Relaxed surfaces of Hf5O2 (C2/c)

Miller indices refer to the conventional cell with roughly a = 14.1 Å, b = 5.6 Å, c = 6.0 Å, beta = 104.8°. A slab's termination, or an adsorbate's site, needn't be the most stable one. Unless it was free, the lattice is the bulk crystal's, which may come from another functional.

A (112) slab with H added as an adsorbate (1 H, 40 Hf and 16 O atoms), relaxed in RPBE with the first 29 atoms held:
57
Lattice="7.652 0 0 -2.7899 12.6041 0 0 0 24.868" pbc="T T F"
O 0.952 5.248 6.492
O 1.288 1.158 7.241
O 4.783 6.281 7.288
Hf 2.506 6.376 7.292
Hf -1.672 11.528 7.348
Hf 6.679 1.429 7.359
Hf 4.575 4.007 7.42
Hf 0.448 9.009 7.446
Hf 1.404 3.489 7.563
Hf -0.595 6.023 7.65
Hf 2.931 11.141 7.73
Hf 3.495 1.021 7.794
Hf 4.967 8.524 7.789
O 5.094 2.292 8.728
O -1.178 9.867 8.755
Hf 1.058 1.066 9.737
Hf 6.697 3.634 9.687
Hf 2.489 8.657 9.713
Hf 0.435 11.159 9.715
Hf 4.589 6.121 9.77
O -0.814 5.873 9.905
O 2.698 10.959 9.979
Hf 4.938 10.713 10.146
Hf 5.594 0.622 10.179
Hf 3.508 3.163 10.165
Hf 1.462 5.692 10.17
Hf -0.671 8.159 10.177
O 7.13 1.955 11.186
O 3.029 6.949 11.182
Hf 3.179 0.745 12.195
Hf 1.048 3.209 12.206
Hf -1.003 5.743 12.201
Hf 4.57 8.278 12.18
Hf 2.426 10.792 12.223
O 4.673 10.554 12.393
O 3.324 3.026 12.462
Hf 0.02 0.241 12.643
Hf 5.574 2.781 12.598
Hf 1.464 7.84 12.64
Hf -0.716 10.35 12.639
Hf 3.471 5.26 12.671
O 5.053 6.61 13.649
O 0.886 11.63 13.634
Hf 5.191 0.379 14.581
Hf -0.987 7.885 14.57
Hf 4.458 10.376 14.612
Hf 3.108 2.887 14.719
Hf 1.114 5.407 14.781
Hf -0.754 12.519 14.916
Hf 5.596 4.89 14.95
Hf 3.495 7.458 15.001
Hf 1.361 9.995 15.024
Hf 0.013 2.528 15.093
O 5.385 2.614 15.089
O 1.212 7.74 15.117
O 1.565 3.664 15.881
H 3.156 9.329 15.905

A (112) slab with H added as an adsorbate (1 H, 40 Hf and 16 O atoms), relaxed in RPBE with the first 29 atoms held:
57
Lattice="7.652 0 0 -2.7899 12.6041 0 0 0 24.868" pbc="T T F"
O 0.952 5.248 6.492
O 1.288 1.158 7.241
O 4.783 6.281 7.288
Hf 2.506 6.376 7.292
Hf -1.672 11.528 7.348
Hf 6.679 1.429 7.359
Hf 4.575 4.007 7.42
Hf 0.448 9.009 7.446
Hf 1.404 3.489 7.563
Hf -0.595 6.023 7.65
Hf 2.931 11.141 7.73
Hf 3.495 1.021 7.794
Hf 4.967 8.524 7.789
O 5.094 2.292 8.728
O -1.178 9.867 8.755
Hf 1.058 1.066 9.737
Hf 6.697 3.634 9.687
Hf 2.489 8.657 9.713
Hf 0.435 11.159 9.715
Hf 4.589 6.121 9.77
O -0.814 5.873 9.905
O 2.698 10.959 9.979
Hf 4.938 10.713 10.146
Hf 5.594 0.622 10.179
Hf 3.508 3.163 10.165
Hf 1.462 5.692 10.17
Hf -0.671 8.159 10.177
O 7.13 1.955 11.186
O 3.029 6.949 11.182
Hf 3.177 0.748 12.188
Hf 1.049 3.211 12.197
Hf -1.002 5.745 12.212
Hf 4.556 8.297 12.191
Hf 2.426 10.803 12.219
O 4.668 10.546 12.387
O 3.329 3.031 12.465
Hf 5.573 2.781 12.591
Hf 1.453 7.837 12.624
Hf 0.01 0.244 12.657
Hf 3.465 5.269 12.692
Hf -0.724 10.348 12.65
O 5.058 6.621 13.597
O 0.887 11.638 13.612
Hf 5.198 0.366 14.575
Hf -1.007 7.885 14.567
Hf 4.408 10.39 14.639
Hf 3.105 2.879 14.717
Hf 1.109 5.398 14.799
Hf -0.737 12.502 14.916
Hf 5.568 4.905 14.961
Hf 3.469 7.47 15.013
Hf 1.372 9.974 15.017
Hf 0.001 2.527 15.082
O 5.387 2.656 15.059
O 1.234 7.734 15.099
O 1.558 3.649 15.879
H 5.265 6.764 15.973

A (112) slab with H added as an adsorbate (1 H, 40 Hf and 16 O atoms), relaxed in RPBE with the first 29 atoms held:
57
Lattice="7.652 0 0 -2.7899 12.6041 0 0 0 24.868" pbc="T T F"
O 0.952 5.248 6.492
O 1.288 1.158 7.241
O 4.783 6.281 7.288
Hf 2.506 6.376 7.292
Hf -1.672 11.528 7.348
Hf 6.679 1.429 7.359
Hf 4.575 4.007 7.42
Hf 0.448 9.009 7.446
Hf 1.404 3.489 7.563
Hf -0.595 6.023 7.65
Hf 2.931 11.141 7.73
Hf 3.495 1.021 7.794
Hf 4.967 8.524 7.789
O 5.094 2.292 8.728
O -1.178 9.867 8.755
Hf 1.058 1.066 9.737
Hf 6.697 3.634 9.687
Hf 2.489 8.657 9.713
Hf 0.435 11.159 9.715
Hf 4.589 6.121 9.77
O -0.814 5.873 9.905
O 2.698 10.959 9.979
Hf 4.938 10.713 10.146
Hf 5.594 0.622 10.179
Hf 3.508 3.163 10.165
Hf 1.462 5.692 10.17
Hf -0.671 8.159 10.177
O 7.13 1.955 11.186
O 3.029 6.949 11.182
Hf 3.177 0.746 12.186
Hf 1.045 3.213 12.206
Hf -1.011 5.749 12.202
Hf 4.564 8.282 12.178
Hf 2.426 10.796 12.22
O 4.668 10.551 12.401
O 3.323 3.034 12.464
Hf 5.57 2.785 12.593
Hf 1.455 7.843 12.624
Hf 0.011 0.242 12.65
Hf 3.468 5.275 12.688
Hf -0.719 10.34 12.652
O 0.89 11.644 13.614
O 5.066 6.628 13.686
Hf 5.192 0.381 14.574
Hf -0.996 7.897 14.623
Hf 4.433 10.327 14.642
Hf 3.092 2.877 14.719
Hf 1.103 5.398 14.807
Hf 5.594 4.87 14.943
Hf -0.745 12.514 14.909
Hf 3.452 7.501 15.005
Hf 1.382 9.981 14.999
Hf 0.008 2.526 15.086
O 5.376 2.626 15.084
O 1.217 7.732 15.089
H 5.06 8.593 15.752
O 1.561 3.652 15.892

A (112) slab with S added as an adsorbate (40 Hf, 16 O and 1 S atoms), relaxed in RPBE with the first 29 atoms held:
57
Lattice="7.652 0 0 -2.7899 12.6041 0 0 0 24.868" pbc="T T F"
O 0.952 5.248 6.492
O 1.288 1.158 7.241
O 4.783 6.281 7.288
Hf 2.506 6.376 7.292
Hf -1.672 11.528 7.348
Hf 6.679 1.429 7.359
Hf 4.575 4.007 7.42
Hf 0.448 9.009 7.446
Hf 1.404 3.489 7.563
Hf -0.595 6.023 7.65
Hf 2.931 11.141 7.73
Hf 3.495 1.021 7.794
Hf 4.967 8.524 7.789
O 5.094 2.292 8.728
O -1.178 9.867 8.755
Hf 1.058 1.066 9.737
Hf 6.697 3.634 9.687
Hf 2.489 8.657 9.713
Hf 0.435 11.159 9.715
Hf 4.589 6.121 9.77
O -0.814 5.873 9.905
O 2.698 10.959 9.979
Hf 4.938 10.713 10.146
Hf 5.594 0.622 10.179
Hf 3.508 3.163 10.165
Hf 1.462 5.692 10.17
Hf -0.671 8.159 10.177
O 7.13 1.955 11.186
O 3.029 6.949 11.182
Hf 3.185 0.75 12.185
Hf 1.049 3.213 12.193
Hf -0.998 5.739 12.201
Hf 4.562 8.281 12.188
Hf 2.426 10.799 12.224
O 4.656 10.554 12.395
O 3.322 3.031 12.462
Hf 0.003 0.238 12.609
Hf 5.574 2.796 12.604
Hf 1.443 7.85 12.629
Hf 3.448 5.277 12.677
Hf -0.719 10.342 12.66
O 5.059 6.616 13.632
O 0.896 11.651 13.605
Hf 5.197 0.374 14.614
Hf -1.001 7.894 14.57
Hf 4.429 10.369 14.645
Hf 3.101 2.883 14.703
Hf 1.092 5.434 14.809
Hf -0.678 12.48 14.95
Hf 5.575 4.925 14.952
Hf 3.475 7.475 15.005
Hf 1.385 9.963 14.996
Hf -0.034 2.545 15.125
O 5.342 2.694 15.07
O 1.208 7.747 15.128
O 1.564 3.658 15.856
S 7.4 0.103 16.045

A (112) slab with S added as an adsorbate (40 Hf, 16 O and 1 S atoms), relaxed in RPBE with the first 29 atoms held:
57
Lattice="7.652 0 0 -2.7899 12.6041 0 0 0 24.868" pbc="T T F"
O 0.952 5.248 6.492
O 1.288 1.158 7.241
O 4.783 6.281 7.288
Hf 2.506 6.376 7.292
Hf -1.672 11.528 7.348
Hf 6.679 1.429 7.359
Hf 4.575 4.007 7.42
Hf 0.448 9.009 7.446
Hf 1.404 3.489 7.563
Hf -0.595 6.023 7.65
Hf 2.931 11.141 7.73
Hf 3.495 1.021 7.794
Hf 4.967 8.524 7.789
O 5.094 2.292 8.728
O -1.178 9.867 8.755
Hf 1.058 1.066 9.737
Hf 6.697 3.634 9.687
Hf 2.489 8.657 9.713
Hf 0.435 11.159 9.715
Hf 4.589 6.121 9.77
O -0.814 5.873 9.905
O 2.698 10.959 9.979
Hf 4.938 10.713 10.146
Hf 5.594 0.622 10.179
Hf 3.508 3.163 10.165
Hf 1.462 5.692 10.17
Hf -0.671 8.159 10.177
O 7.13 1.955 11.186
O 3.029 6.949 11.182
Hf 3.181 0.744 12.177
Hf 1.055 3.207 12.199
Hf -1.011 5.762 12.215
Hf 4.557 8.298 12.21
Hf 2.421 10.794 12.216
O 4.664 10.541 12.388
O 3.337 3.025 12.455
Hf 0.008 0.24 12.645
Hf 5.582 2.78 12.594
Hf 1.444 7.833 12.608
Hf 3.482 5.262 12.697
Hf -0.733 10.353 12.657
O 5.058 6.618 13.633
O 0.881 11.644 13.601
Hf 5.197 0.369 14.565
Hf -0.979 7.864 14.606
Hf 4.383 10.436 14.631
Hf 3.102 2.866 14.695
Hf 1.096 5.366 14.692
Hf -0.746 12.515 14.906
Hf 5.588 4.851 15.007
Hf 3.411 7.496 15.036
Hf 1.358 10.005 15.023
Hf 0.029 2.503 15.102
O 5.391 2.624 15.068
O 1.204 7.742 15.09
O 1.568 3.652 15.863
S 5.221 6.793 16.626

A (22-1) slab (50 Hf and 20 O atoms), relaxed in r2SCAN:
70
Lattice="7.5499 0 0 -2.6307 12.3166 0 0 0 27.2763" pbc="T T F"
O -0.218 9.188 7.752
O 4.147 0.308 8.503
O 3.496 10.223 8.531
Hf 1.261 10.37 8.511
Hf -0.106 3.016 8.595
Hf 5.316 5.498 8.597
Hf 1.958 0.536 8.689
Hf 3.263 7.953 8.737
Hf -1.815 9.954 8.825
Hf 2.359 4.963 8.935
Hf 0.24 7.526 8.895
Hf 6.354 0.09 8.959
Hf 4.389 2.517 8.984
O 0.347 1.316 9.939
O 5.902 3.8 9.943
Hf 5.424 7.605 10.931
Hf 4 0.185 10.975
Hf 1.911 2.651 10.976
Hf -0.139 5.079 10.982
Hf 3.394 10.058 10.96
O 0.122 7.287 11.137
O 2.1 4.909 11.175
Hf 4.344 4.633 11.329
Hf 6.399 2.161 11.393
Hf 2.342 7.122 11.407
Hf 0.338 9.553 11.369
Hf -1.788 12 11.397
O 3.867 8.396 12.415
O 1.882 10.829 12.426
Hf 1.991 4.761 13.405
Hf -0.061 7.2 13.415
Hf 5.414 9.656 13.449
Hf 3.392 12.116 13.445
Hf 4.013 2.282 13.479
O 6.231 2.038 13.614
O -1.915 11.896 13.662
Hf 0.924 1.817 13.831
Hf 6.452 4.277 13.827
Hf 0.303 11.651 13.797
Hf 4.377 6.733 13.861
Hf 2.325 9.173 13.871
O 2.434 3.104 14.85
O 0.449 5.537 14.861
Hf 6.104 1.933 15.88
Hf 3.978 4.38 15.907
Hf 1.974 6.811 15.869
Hf -0.028 9.3 15.947
Hf -2.083 11.772 15.883
O 4.194 6.646 16.14
O 2.216 9.025 16.101
Hf 2.947 1.431 16.301
Hf 0.922 3.875 16.316
Hf -1.108 6.328 16.345
Hf 4.455 8.854 16.294
Hf 2.405 11.283 16.3
O 6.599 0.3 17.338
O -1.586 10.133 17.333
Hf 0.593 1.526 18.317
Hf 1.957 8.97 18.341
Hf -0.073 11.416 18.292
Hf 4.076 6.407 18.381
Hf 6.131 3.98 18.451
Hf 1.053 5.981 18.54
Hf 4.988 1.081 18.588
O 0.82 3.71 18.745
Hf -1 8.436 18.679
Hf 4.422 10.918 18.682
O 2.8 1.309 18.774
Hf 3.055 3.563 18.766
O 4.534 4.745 19.525

A (311) slab (40 Hf and 16 O atoms), relaxed in r2SCAN:
56
Lattice="8.2247 0 0 -3.7669 10.0127 0 0 0 26.1589" pbc="T T F"
O 1.908 7.76 7.717
O -2.426 8.129 7.724
Hf 3.851 7.944 8.402
Hf 4.42 1.966 8.531
Hf -1.162 3.914 8.538
Hf 1.332 6.001 8.56
Hf -1.851 9.88 8.575
Hf -1.609 6.889 9.251
Hf 1.095 8.999 9.25
Hf 1.641 2.939 9.386
Hf 7.295 0.955 9.464
Hf 4.171 4.932 9.466
O 1.133 0.95 10.313
O 5.232 0.963 10.319
O 2.12 4.931 10.302
O 6.224 4.907 10.307
Hf 3.192 0.928 11.235
Hf 5.698 2.952 11.248
Hf 0.054 4.904 11.214
Hf 2.561 6.913 11.279
Hf -3.15 8.959 11.281
Hf 0.314 1.959 12.148
Hf 5.454 5.958 12.128
Hf -0.293 7.965 12.094
Hf 2.884 3.893 12.159
Hf 2.245 9.927 12.165
O 2.364 1.891 13.087
O 6.487 1.921 13.064
O -2.356 7.931 13.095
O 1.766 7.961 13.072
Hf -1.324 3.894 14.031
Hf 1.247 5.959 14
Hf 3.817 7.894 14.011
Hf -1.882 9.938 13.994
Hf 4.423 1.888 14.065
Hf 7.28 0.893 14.878
Hf 1.57 2.939 14.88
Hf 4.076 4.948 14.944
Hf -1.568 6.9 14.91
Hf 0.938 8.925 14.924
O -1.101 8.889 15.84
O 2.998 8.902 15.846
O 2.01 4.922 15.857
O 6.131 4.945 15.852
Hf -0.041 4.921 16.693
Hf -3.165 8.897 16.695
Hf 2.49 6.913 16.773
Hf 3.035 0.853 16.909
Hf 5.74 2.963 16.908
Hf 2.798 3.851 17.599
Hf 5.293 5.938 17.621
Hf -0.29 7.886 17.628
Hf 2.215 9.984 17.584
Hf 0.279 1.908 17.757
O 6.557 1.723 18.435
O 2.222 2.092 18.442

A (22-1) slab (50 Hf and 20 O atoms), relaxed in r2SCAN with the first 28 atoms held:
70
Lattice="7.5499 0 0 -2.6307 12.3166 0 0 0 26.2964" pbc="T T F"
O 3.827 2.095 11.416
O 3.183 11.95 11.392
Hf -0.178 0.919 12.441
Hf 5.349 3.36 12.45
Hf 1.307 8.33 12.422
Hf -0.72 10.767 12.42
Hf 3.342 5.857 12.469
O 5.564 5.594 12.612
O 0.031 3.156 12.656
Hf 4.288 0.42 12.847
Hf 2.253 2.893 12.799
Hf 0.246 5.39 12.818
Hf 5.773 7.831 12.828
Hf 3.684 10.3 12.848
O 1.769 6.655 13.852
O -0.219 9.117 13.876
Hf 1.928 0.562 14.929
Hf -0.107 3.035 14.882
Hf 5.416 5.472 14.88
Hf 3.327 7.942 14.901
Hf 1.304 10.382 14.91
O 4.15 0.299 15.072
O 3.535 10.178 15.116
Hf 6.381 0.096 15.279
Hf 4.359 2.536 15.288
Hf 2.27 5.005 15.308
Hf 0.243 7.442 15.307
Hf -1.792 9.916 15.259
O 5.493 1.444 7.523
O 3.455 3.861 7.495
Hf 3.294 1.632 7.649
Hf 1.257 4.09 7.62
Hf -0.785 6.594 7.585
Hf 4.66 9.051 7.573
Hf 2.63 11.498 7.671
Hf 1.661 8.544 7.935
Hf -0.399 11.076 7.915
Hf 0.173 1.262 7.987
Hf 5.716 3.639 7.952
Hf 3.704 6.057 7.967
O -0.324 4.903 8.926
O 5.219 7.355 8.938
Hf 5.361 1.311 9.962
Hf 3.329 3.735 9.958
Hf 1.235 6.219 9.962
Hf -0.809 8.648 9.979
Hf 4.737 11.131 9.973
O -0.57 10.872 10.131
O 1.427 8.475 10.179
Hf 3.668 8.188 10.319
Hf 2.27 0.802 10.39
Hf 0.176 3.279 10.392
Hf 5.715 5.724 10.386
Hf 1.666 10.691 10.379
O 0.381 1.387 16.307
O 5.927 3.85 16.342
Hf 1.871 2.686 17.301
Hf -0.102 5.096 17.316
Hf 3.998 0.124 17.365
Hf 3.412 10.043 17.417
Hf 5.422 7.54 17.464
Hf 4.321 4.645 17.592
Hf -1.683 11.965 17.572
Hf 6.405 2.154 17.676
Hf 2.396 7.109 17.721
O 0.13 7.278 17.734
Hf 0.444 9.551 17.686
O 2.125 4.879 17.755
O 3.807 8.328 18.536
O 1.798 10.781 18.558

A (510) slab (50 Hf and 20 O atoms), relaxed in r2SCAN with the first 28 atoms held:
70
Lattice="6.007 0 0 -1.7778 15.5954 0 0 0 26.2432" pbc="T T F"
O 0.717 2.973 11.417
O 2.408 9.229 11.366
Hf 2.67 2.436 12.397
Hf 3.459 5.563 12.415
Hf 4.341 8.661 12.384
Hf -0.828 11.832 12.389
Hf 0.01 14.923 12.433
O 3.72 0.478 12.622
O -0.595 6.664 12.604
Hf 5.673 1.579 12.811
Hf 0.455 4.706 12.828
Hf 1.337 7.815 12.792
Hf 2.175 10.906 12.836
Hf 3.013 14.077 12.841
O 2.408 4.17 13.808
O -1.061 13.509 13.859
Hf 4.341 3.601 14.826
Hf 5.179 6.772 14.831
Hf 0.892 12.972 14.839
Hf 3.459 0.504 14.856
Hf 0.01 9.863 14.875
O 5.412 1.605 15.046
O 1.942 11.014 15.063
Hf 1.337 2.755 15.234
Hf 2.175 5.847 15.278
Hf 3.013 9.017 15.283
Hf 3.895 12.115 15.253
Hf -1.323 15.242 15.27
O 1.15 1.202 7.531
O 3.673 10.596 7.528
Hf 5.245 0.092 7.616
Hf 0.923 6.333 7.564
Hf 1.76 9.48 7.646
Hf 2.651 12.574 7.596
Hf 0.085 3.21 7.654
Hf 4.036 5.458 7.947
Hf 3.139 2.259 8.02
Hf 4.781 8.615 8.028
Hf -0.333 11.662 7.967
Hf 0.487 14.861 7.975
O 2.403 14.29 8.924
O 0.715 8.072 8.973
Hf 0.944 1.306 9.93
Hf 2.661 7.489 9.945
Hf 1.752 4.409 9.964
Hf 3.456 10.622 9.967
Hf 4.338 13.73 9.951
O 3.72 5.526 10.159
O -0.595 11.75 10.159
Hf 1.348 12.879 10.339
Hf 3.954 0.356 10.395
Hf 4.792 3.542 10.409
Hf -0.327 6.642 10.356
Hf 0.448 9.771 10.402
O 0.631 14.677 16.24
O 4.992 8.455 16.315
Hf 2.552 14.113 17.188
Hf 5.146 1.741 17.29
Hf 0.884 7.908 17.333
Hf 1.658 11 17.321
Hf 0.06 4.78 17.433
Hf 3.88 7.021 17.512
Hf -0.438 13.271 17.545
Hf 2.176 0.848 17.567
Hf 3.154 4.041 17.677
O 1.967 5.994 17.685
Hf 4.773 10.176 17.7
O 3.661 12.125 17.66
O 4.924 3.406 18.487
O 0.587 9.639 18.47

A (112) slab (50 Hf and 20 O atoms), relaxed in r2SCAN with the first 28 atoms held:
70
Lattice="7.5499 0 0 -2.7661 12.4372 0 0 0 26.1895" pbc="T T F"
O 5.074 2.262 11.379
O -1.164 9.749 11.381
Hf 1.069 1.075 12.39
Hf 6.6 3.584 12.372
Hf 4.506 6.038 12.411
Hf 2.483 8.557 12.399
Hf 0.409 10.998 12.375
O -0.812 5.804 12.582
O 2.632 10.818 12.614
Hf 5.535 0.6 12.824
Hf 3.516 3.109 12.806
Hf 1.41 5.623 12.821
Hf -0.663 8.065 12.797
Hf 4.863 10.584 12.785
O 7.061 1.922 13.817
O 2.984 6.873 13.815
Hf 3.158 0.73 14.835
Hf 1.085 3.172 14.811
Hf -1.021 5.686 14.826
Hf 4.51 8.195 14.809
Hf 2.416 10.648 14.847
O 4.648 10.414 15.018
O 3.307 2.992 15.05
Hf 0.013 0.238 15.233
Hf 5.539 2.757 15.221
Hf 1.426 7.72 15.242
Hf 3.445 5.211 15.26
Hf -0.68 10.234 15.257
O 6.758 1.57 7.53
O 0.596 8.991 7.531
Hf 4.53 1.773 7.633
Hf 2.492 4.254 7.613
Hf 0.417 6.777 7.593
Hf -1.609 9.266 7.612
Hf 3.855 11.779 7.612
Hf 1.464 1.399 7.949
Hf -0.57 3.801 8.017
Hf 4.973 6.38 7.955
Hf 2.781 8.874 7.999
Hf 0.792 11.31 8.02
O 0.927 5.128 8.948
O 4.373 10.094 8.933
Hf 4.544 3.925 9.929
Hf 2.509 6.384 9.925
Hf 0.39 8.885 9.949
Hf 6.587 1.44 9.96
Hf -1.652 11.409 9.954
O 1.287 1.176 10.146
O 4.736 6.205 10.172
Hf -0.585 5.966 10.349
Hf 3.506 1.012 10.394
Hf 1.427 3.447 10.36
Hf 4.863 8.439 10.377
Hf 2.84 10.931 10.372
O 4.995 6.543 16.241
O 0.933 11.497 16.273
Hf -0.968 7.77 17.189
Hf 5.166 0.394 17.292
Hf 3.083 2.866 17.298
Hf 4.363 10.303 17.264
Hf 1.1 5.355 17.388
Hf 5.5 4.87 17.55
Hf 3.412 7.416 17.53
Hf -0.732 12.385 17.473
Hf 0.031 2.544 17.634
O 5.323 2.617 17.614
O 1.195 7.686 17.697
Hf 1.393 9.896 17.72
O 1.563 3.637 18.446
O 2.845 11.145 18.434

A (20-1) slab (30 Hf and 12 O atoms), relaxed in r2SCAN with the first 14 atoms held:
42
Lattice="5.6181 0 0 2.809 7.9897 0 0 0 29.0545" pbc="T T F"
O 1.424 0.807 12.596
O 4.194 5.633 12.617
Hf 5.148 0.808 13.86
Hf 2.295 2.425 13.881
Hf 5.148 4.042 13.902
Hf 2.333 5.628 13.852
Hf 5.142 7.212 13.91
O 7.003 7.207 15.145
O 1.424 4.044 15.165
Hf 3.323 0.836 16.429
Hf 6.088 2.453 16.45
Hf 3.285 4.038 16.4
Hf 3.279 7.208 16.408
Hf 6.094 5.622 16.458
O 1.329 0.841 7.795
O 6.967 4.01 7.811
Hf 2.339 2.418 8.694
Hf 5.202 0.813 8.792
Hf 5.201 4.018 8.843
Hf 2.246 5.577 8.795
Hf 5.126 7.296 8.81
O 4.202 2.4 10.091
O 7.053 7.239 10.109
Hf 3.27 0.829 11.324
Hf 6.082 2.407 11.325
Hf 3.303 4.015 11.302
Hf 6.089 5.65 11.336
Hf 3.284 7.226 11.296
O 4.185 2.451 17.723
O 4.242 5.612 17.713
Hf 5.155 0.866 19.016
Hf 2.344 2.44 18.985
Hf 5.154 4.027 19.034
Hf 2.346 5.611 18.99
Hf 5.099 7.219 19.036
O 1.401 0.869 20.232
O 7.001 4.009 20.222
Hf 3.332 4.052 21.437
Hf 3.327 0.838 21.462
Hf 6.13 5.637 21.512
Hf 3.271 7.231 21.494
Hf 6.177 2.43 21.556

A (331) slab (70 Hf and 28 O atoms), relaxed in r2SCAN:
98
Lattice="7.5499 0 0 2.1532 18.7531 0 0 0 24.773" pbc="T T F"
O 2.689 1.017 7.563
Hf 0.628 1.359 7.62
O 7.923 6.639 7.583
O 3.774 10.31 7.624
Hf 3.312 12.339 7.632
Hf 3.495 15.752 7.599
O 8.969 16 7.589
Hf 4.735 0.769 7.668
Hf 0.665 4.559 7.697
Hf 4.117 5.042 7.698
Hf 4.219 8.252 7.746
Hf 7.446 8.657 7.659
Hf 7.669 12.051 7.682
Hf 6.839 16.265 7.651
O 6.465 1.037 9.004
O 3.456 14.075 8.968
Hf 2.824 2.629 9.108
O 2.345 4.807 9.08
O 7.575 10.339 9.127
Hf 5.369 10.657 9.098
Hf 8.755 14.419 9.13
Hf 9.105 17.597 9.096
Hf 4.625 18.16 9.085
Hf 5.919 3.25 9.199
Hf 6.341 6.336 9.22
Hf 1.886 6.97 9.166
Hf 2.21 10.081 9.156
Hf 5.701 13.781 9.151
Hf 0.463 1.361 10.742
Hf 3.239 12.547 10.725
Hf 3.567 15.696 10.722
Hf 6.741 16.325 10.743
O 3.078 17.915 10.731
Hf 4.9 0.736 10.78
Hf 0.821 4.506 10.802
Hf 3.903 5.076 10.779
O 2.003 8.505 10.769
Hf 7.327 8.799 10.782
Hf 7.689 11.919 10.785
O 7.235 14.128 10.755
O 6.139 4.77 10.851
Hf 4.213 8.235 10.86
Hf 9.102 17.645 12.338
Hf 4.636 18.2 12.33
Hf 2.841 2.635 12.443
O 0.607 2.912 12.361
Hf 5.925 3.19 12.435
Hf 6.264 6.337 12.421
Hf 1.801 6.977 12.412
O 5.801 8.537 12.391
Hf 2.151 10.088 12.386
Hf 5.326 10.747 12.387
O 1.676 12.299 12.382
Hf 5.676 13.858 12.361
Hf 8.763 14.499 12.352
O 6.87 17.924 12.412
Hf 3.265 12.601 13.913
O 8.888 16.065 13.922
Hf 4.862 0.721 14.031
Hf 0.425 1.346 13.993
O 4.4 2.921 14.042
Hf 0.736 4.51 14.03
O 7.792 6.707 14.018
Hf 4.238 8.289 14.048
Hf 7.338 8.916 13.988
Hf 7.701 12.036 13.991
O 5.474 12.33 14.004
Hf 3.574 15.759 13.994
Hf 6.657 16.329 13.971
Hf 3.91 5.14 14.051
Hf 6.272 6.416 15.643
Hf 1.776 7.055 15.622
O 7.453 10.497 15.646
Hf 5.267 10.754 15.617
Hf 5.592 13.865 15.607
Hf 8.686 14.499 15.553
Hf 9.109 17.585 15.574
Hf 2.853 2.675 15.688
Hf 5.923 3.238 15.677
Hf 2.108 10.178 15.675
O 5.132 16.028 15.693
Hf 4.653 18.206 15.665
O 6.409 1.045 15.769
O 4.021 6.761 15.805
Hf 3.259 12.583 17.027
Hf 0.589 1.314 17.105
Hf 0.638 4.57 17.122
Hf 4.165 8.496 17.141
Hf 7.358 8.785 17.091
O 3.704 10.525 17.149
Hf 7.582 12.178 17.114
Hf 3.36 15.794 17.075
Hf 6.813 16.276 17.076
Hf 4.697 0.724 17.153
O 2.635 1.065 17.21
O 6.058 4.835 17.184
Hf 3.983 5.083 17.174
O 7.104 14.196 17.19
